Relaxed point defects in LiNbO2 (P-6m2)

Each is one defect in a periodic cell, named by the atoms that it adds and removes. Nearby atoms may have rearranged, and its site needn't be the most stable one. Unless it was free, the lattice is the bulk crystal's, which may come from another functional.

One Nb vacancy (Li24Nb23O48, net moment 1 μB), relaxed in r2SCAN:
95
Lattice="-8.6847 -5.0141 0 8.6847 -5.0141 0 0 0 10.6068" pbc="T T T"
Nb -1.387 -7.474 0
Nb 1.387 -7.474 0
Nb -5.78 -5.09 0
Nb 5.78 -5.09 0
Nb -2.895 -5.014 0
Nb 2.895 -5.014 0
Nb 0 -4.945 0
Nb -4.402 -2.542 0
Nb -1.518 -2.478 0
Nb 1.518 -2.478 0
Nb 4.402 -2.542 0
O 0 -8.19 1.333
O -4.311 -5.874 1.313
O 4.311 -5.874 1.313
O -1.442 -5.81 1.313
O 1.442 -5.81 1.313
O -5.867 -3.387 1.306
O -2.932 -3.358 1.313
O 2.932 -3.358 1.313
O 5.867 -3.387 1.306
O 0 -3.254 1.306
O -1.592 -0.919 1.333
O 1.592 -0.919 1.333
Li 0 0 1.98
Li -1.396 -7.573 2.728
Li 1.396 -7.573 2.728
Li -5.86 -5.032 2.728
Li -2.895 -5.014 2.729
Li 0 -5.021 2.734
Li 2.895 -5.014 2.729
Li 5.86 -5.032 2.728
Li -4.336 -2.504 2.734
Li 4.336 -2.504 2.734
Li -1.428 -2.437 2.728
Li 1.428 -2.437 2.728
O -2.898 -6.684 3.97
O 0 -6.686 3.977
O 2.898 -6.684 3.97
O -7.224 -4.171 3.99
O -4.339 -4.177 3.97
O -1.448 -4.182 3.97
O 1.448 -4.182 3.97
O 4.339 -4.177 3.97
O 7.224 -4.171 3.99
O -2.894 -1.671 3.977
O 0 -1.687 3.99
O 2.894 -1.671 3.977
Nb 0 -8.367 5.303
Nb -1.449 -5.853 5.303
Nb 1.449 -5.853 5.303
Nb -4.345 -5.847 5.303
Nb 4.345 -5.847 5.303
Nb -5.786 -3.341 5.303
Nb -2.891 -3.342 5.303
Nb 0 -3.347 5.303
Nb 2.891 -3.342 5.303
Nb 5.786 -3.341 5.303
Nb -1.438 -0.83 5.303
Nb 1.438 -0.83 5.303
O -2.898 -6.684 6.637
O 0 -6.686 6.63
O 2.898 -6.684 6.637
O -7.224 -4.171 6.617
O -4.339 -4.177 6.637
O -1.448 -4.182 6.637
O 1.448 -4.182 6.637
O 4.339 -4.177 6.637
O 7.224 -4.171 6.617
O -2.894 -1.671 6.63
O 0 -1.687 6.617
O 2.894 -1.671 6.63
Li -1.396 -7.573 7.879
Li 1.396 -7.573 7.879
Li -5.86 -5.032 7.879
Li -2.895 -5.014 7.878
Li 0 -5.021 7.873
Li 2.895 -5.014 7.878
Li 5.86 -5.032 7.879
Li -4.336 -2.504 7.873
Li 4.336 -2.504 7.873
Li -1.428 -2.437 7.879
Li 1.428 -2.437 7.879
Li 0 0 8.626
O 0 -8.19 9.274
O -4.311 -5.874 9.294
O 4.311 -5.874 9.294
O -1.442 -5.81 9.294
O 1.442 -5.81 9.294
O -5.867 -3.387 9.301
O -2.932 -3.358 9.294
O 2.932 -3.358 9.294
O 5.867 -3.387 9.301
O 0 -3.254 9.301
O -1.592 -0.919 9.274
O 1.592 -0.919 9.274
